Relaxed structures: R-3m CuAlO2(11-20) on P42/mnm TiO2(100)

2 cells of CuAlO2(11-20) on 4 of TiO2(100), with [1-10-1] along [001]; the film is strained by +0.9% and −3.0% in the plane and +0.6% along its normal. The learned potential PET-MAD placed the film on the substrate, for up to three pairs of terminations. DFT then relaxed up to 6 Å on each side of the interface, with the rest of the substrate held and the rest of the film rigid, and the same atoms of each slab alone.

The interface (26 Al, 26 Cu, 116 O and 32 Ti atoms), relaxed in r2SCAN+rVV10:
200
Lattice="-5.9148 0 0 -2.9574 -9.175 0 0 0 50.4" pbc="T T F"
O -5.917 -7.46 7.064
O -2.959 -7.46 7.064
O -5.917 -2.873 7.064
O -2.959 -2.873 7.064
Ti -7.397 -6.964 8.039
Ti -4.44 -6.964 8.039
Ti -4.44 -2.377 8.039
Ti -1.482 -2.377 8.039
O -5.912 -5.762 8.821
O -2.955 -5.762 8.821
O -5.912 -1.175 8.821
O -2.955 -1.175 8.821
O -7.393 -8.17 9.408
O -4.435 -8.17 9.408
O -4.435 -3.583 9.408
O -1.478 -3.583 9.408
Ti -5.925 -4.62 10.281
Ti -2.967 -4.62 10.281
Ti -5.925 -0.033 10.281
Ti -2.967 -0.033 10.281
O -7.394 -5.435 11.176
O -4.437 -5.435 11.176
O -4.437 -0.848 11.176
O -1.479 -0.848 11.176
O -5.914 -7.725 11.69
O -2.957 -7.725 11.69
O -5.914 -3.138 11.69
O -2.957 -3.138 11.69
Ti -7.393 -6.881 12.595
Ti -4.436 -6.881 12.595
Ti -4.436 -2.294 12.595
Ti -1.479 -2.294 12.595
O -5.915 -5.983 13.493
O -2.957 -5.983 13.493
O -5.915 -1.396 13.493
O -2.957 -1.396 13.493
O -7.393 -8.277 13.99
O -4.436 -8.277 13.99
O -4.436 -3.689 13.99
O -1.479 -3.689 13.99
Ti -5.915 -4.588 14.888
Ti -2.957 -4.588 14.888
Ti -2.957 0 14.888
Ti 0 0 14.888
O -7.394 -5.485 15.786
O -4.436 -5.485 15.786
O -4.436 -0.898 15.786
O -1.479 -0.898 15.786
O -5.915 -7.779 16.284
O -2.957 -7.779 16.284
O -5.915 -3.192 16.284
O -2.957 -3.192 16.284
Ti -7.393 -6.881 17.182
Ti -4.436 -6.881 17.182
Ti -4.436 -2.294 17.182
Ti -1.479 -2.294 17.182
O -5.915 -5.983 18.08
O -2.957 -5.983 18.08
O -5.915 -1.396 18.08
O -2.957 -1.396 18.08
O -7.393 -8.277 18.578
O -4.436 -8.277 18.578
O -4.436 -3.689 18.578
O -1.479 -3.689 18.578
Ti -5.915 -4.588 19.476
Ti -2.957 -4.588 19.476
Ti -2.957 0 19.476
Ti 0 0 19.476
O -7.383 -5.495 20.336
O -4.436 -0.892 20.346
O -1.482 -0.909 20.334
O -4.438 -5.482 20.359
O -5.896 -7.777 20.942
O -2.959 -7.787 20.92
O -5.91 -3.188 20.895
O -2.967 -3.207 20.922
Ti -1.469 -2.309 21.735
Ti -7.444 -6.914 21.754
Ti -4.495 -6.782 21.848
Ti -4.414 -2.292 21.823
O -2.89 -5.819 22.538
O -5.954 -1.289 22.571
O -2.97 -1.255 22.57
O -5.909 -5.886 22.659
O -7.511 -8.156 23.325
O -4.451 -8.147 23.3
O -4.423 -3.505 23.291
O -1.38 -3.509 23.272
Ti -5.952 -9.03 23.901
Ti -2.779 -4.614 24.013
Ti -5.989 -0.285 24.131
Ti -5.796 -4.538 24.201
O -4.256 -5.66 24.632
O -4.524 -1.142 24.796
O -7.354 -5.441 24.892
O -1.671 -0.956 24.878
O -6.332 -8.595 26.01
O -2.866 -3.166 26.002
O -5.31 -4.148 26.143
Al -3.14 -1.348 26.103
Cu -8.079 -8.06 26.315
O -3.929 -7.698 26.333
Al -4.505 -6.009 26.315
Cu -6.995 -3.491 26.447
Al -5.243 -8.239 27.506
Al -3.974 -3.572 27.465
O -4.328 -1.757 27.534
O -5.76 -6.417 27.565
Cu -7.543 -5.858 27.641
O -3.436 -5.345 27.593
Cu -6.113 -1.314 27.624
O -1.989 -0.888 27.574
O -6.508 -8.656 28.954
Cu -8.293 -8.167 29.012
O -4.177 -7.71 29.035
Al -4.633 -5.888 29.02
O -5.089 -4.065 28.973
Cu -6.885 -3.593 29.017
O -2.764 -3.121 28.969
Al -3.165 -1.305 28.982
Al -5.377 -8.185 30.407
O -5.812 -6.357 30.415
Cu -7.601 -5.878 30.421
O -3.478 -5.402 30.422
Al -3.911 -3.584 30.4
O -4.336 -1.763 30.41
Cu -6.125 -1.294 30.421
O -2.001 -0.834 30.421
O -6.555 -8.656 31.841
Cu -8.344 -8.175 31.84
O -4.219 -7.694 31.839
Al -4.647 -5.882 31.84
O -5.076 -4.069 31.841
Cu -6.865 -3.587 31.84
O -2.74 -3.107 31.839
Al -3.168 -1.295 31.84
Al -5.386 -8.176 33.266
O -5.815 -6.362 33.267
Cu -7.605 -5.881 33.267
O -3.48 -5.401 33.266
Al -3.908 -3.589 33.266
O -4.336 -1.775 33.267
Cu -6.126 -1.293 33.267
O -2.001 -0.813 33.266
O -6.555 -8.656 34.693
Cu -8.344 -8.175 34.693
O -4.219 -7.694 34.692
Al -4.647 -5.882 34.692
O -5.076 -4.069 34.693
Cu -6.865 -3.587 34.693
O -2.74 -3.107 34.692
Al -3.168 -1.295 34.692
Al -5.386 -8.176 36.118
O -5.815 -6.362 36.119
Cu -7.605 -5.881 36.119
O -3.48 -5.401 36.118
Al -3.908 -3.589 36.118
O -4.336 -1.775 36.119
Cu -6.126 -1.293 36.119
O -2.001 -0.813 36.118
O -6.555 -8.656 37.546
Cu -8.344 -8.175 37.545
O -4.219 -7.694 37.544
Al -4.647 -5.882 37.544
O -5.076 -4.069 37.546
Cu -6.865 -3.587 37.545
O -2.74 -3.107 37.544
Al -3.168 -1.295 37.544
Al -5.387 -8.176 38.992
O -5.816 -6.357 38.963
Cu -7.605 -5.883 38.964
O -3.478 -5.408 38.961
Al -3.908 -3.589 38.992
O -4.337 -1.77 38.963
Cu -6.126 -1.296 38.964
O -2 -0.82 38.961
O -6.55 -8.662 40.417
Cu -8.344 -8.177 40.407
O -4.222 -7.693 40.415
Al -4.647 -5.884 40.353
O -5.072 -4.075 40.417
Cu -6.865 -3.59 40.407
O -2.743 -3.105 40.415
Al -3.168 -1.296 40.353
O -5.846 -6.394 41.802
Cu -7.604 -5.886 41.764
O -3.447 -5.375 41.801
O -4.367 -1.807 41.802
Cu -6.125 -1.298 41.764
O -1.968 -0.787 41.801
Al -5.386 -8.178 41.949
Al -3.908 -3.591 41.949
Al -4.646 -5.884 43.05
Al -3.168 -1.297 43.05
Cu -8.344 -8.177 43.233
Cu -6.865 -3.59 43.233
O -6.598 -8.808 43.303
O -4.176 -7.549 43.303
O -5.12 -4.22 43.303
O -2.697 -2.962 43.303

The strained slab of R-3m CuAlO2(11-20) alone (26 Al, 26 Cu and 52 O atoms), relaxed in r2SCAN+rVV10:
104
Lattice="-5.9148 0 0 -2.9574 -9.175 0 0 0 30.24" pbc="T T F"
O -6.58 -8.781 6.51
O -4.16 -7.52 6.51
O -5.101 -4.194 6.509
O -2.682 -2.933 6.509
Cu -8.328 -8.151 6.591
Cu -6.849 -3.563 6.591
Al -4.631 -5.857 6.765
Al -3.152 -1.27 6.765
Al -5.37 -8.151 7.865
Al -3.892 -3.563 7.865
O -5.827 -6.366 8.015
O -3.434 -5.349 8.015
O -4.349 -1.778 8.015
O -1.956 -0.761 8.015
Cu -7.588 -5.857 8.064
Cu -6.11 -1.27 8.064
O -6.535 -8.632 9.395
Cu -8.328 -8.151 9.402
O -4.206 -7.67 9.395
O -5.056 -4.044 9.395
Cu -6.849 -3.563 9.402
O -2.727 -3.083 9.395
Al -4.631 -5.857 9.456
Al -3.152 -1.27 9.456
Al -5.37 -8.151 10.822
O -5.799 -6.331 10.848
O -3.462 -5.383 10.848
Al -3.892 -3.563 10.822
O -4.32 -1.743 10.848
O -1.984 -0.796 10.848
Cu -7.588 -5.857 10.855
Cu -6.109 -1.269 10.855
O -6.537 -8.63 12.269
Cu -8.327 -8.149 12.268
O -4.202 -7.669 12.267
Al -4.63 -5.857 12.268
O -5.059 -4.043 12.269
Cu -6.848 -3.562 12.268
O -2.723 -3.082 12.267
Al -3.151 -1.27 12.268
Al -5.37 -8.151 13.694
O -5.798 -6.337 13.695
Cu -7.588 -5.855 13.694
O -3.463 -5.375 13.694
Al -3.891 -3.563 13.694
O -4.319 -1.749 13.695
Cu -6.109 -1.268 13.694
O -1.984 -0.788 13.694
O -6.537 -8.63 15.121
Cu -8.327 -8.149 15.121
O -4.202 -7.669 15.12
Al -4.63 -5.857 15.12
O -5.059 -4.043 15.121
Cu -6.848 -3.562 15.121
O -2.723 -3.082 15.12
Al -3.151 -1.27 15.12
Al -5.37 -8.151 16.546
O -5.798 -6.337 16.547
Cu -7.588 -5.855 16.547
O -3.463 -5.375 16.546
Al -3.891 -3.563 16.546
O -4.319 -1.749 16.547
Cu -6.109 -1.268 16.547
O -1.984 -0.788 16.546
O -6.537 -8.63 17.974
Cu -8.327 -8.149 17.973
O -4.202 -7.669 17.972
Al -4.63 -5.857 17.972
O -5.059 -4.043 17.974
Cu -6.848 -3.562 17.973
O -2.723 -3.082 17.972
Al -3.151 -1.27 17.972
Al -5.37 -8.151 19.42
O -5.799 -6.332 19.391
Cu -7.588 -5.858 19.392
O -3.461 -5.382 19.389
Al -3.891 -3.563 19.42
O -4.32 -1.744 19.391
Cu -6.109 -1.27 19.392
O -1.983 -0.795 19.389
O -6.533 -8.637 20.845
Cu -8.326 -8.152 20.834
O -4.205 -7.667 20.843
Al -4.63 -5.858 20.781
O -5.055 -4.049 20.845
Cu -6.848 -3.564 20.834
O -2.726 -3.08 20.843
Al -3.151 -1.271 20.781
O -5.829 -6.369 22.23
Cu -7.587 -5.86 22.192
O -3.43 -5.349 22.229
O -4.35 -1.782 22.23
Cu -6.108 -1.273 22.192
O -1.951 -0.761 22.229
Al -5.37 -8.153 22.377
Al -3.891 -3.565 22.377
Al -4.629 -5.859 23.478
Al -3.151 -1.271 23.478
O -6.581 -8.782 23.73
Cu -8.327 -8.152 23.661
O -4.159 -7.524 23.731
O -5.103 -4.195 23.73
Cu -6.848 -3.564 23.661
O -2.68 -2.936 23.731
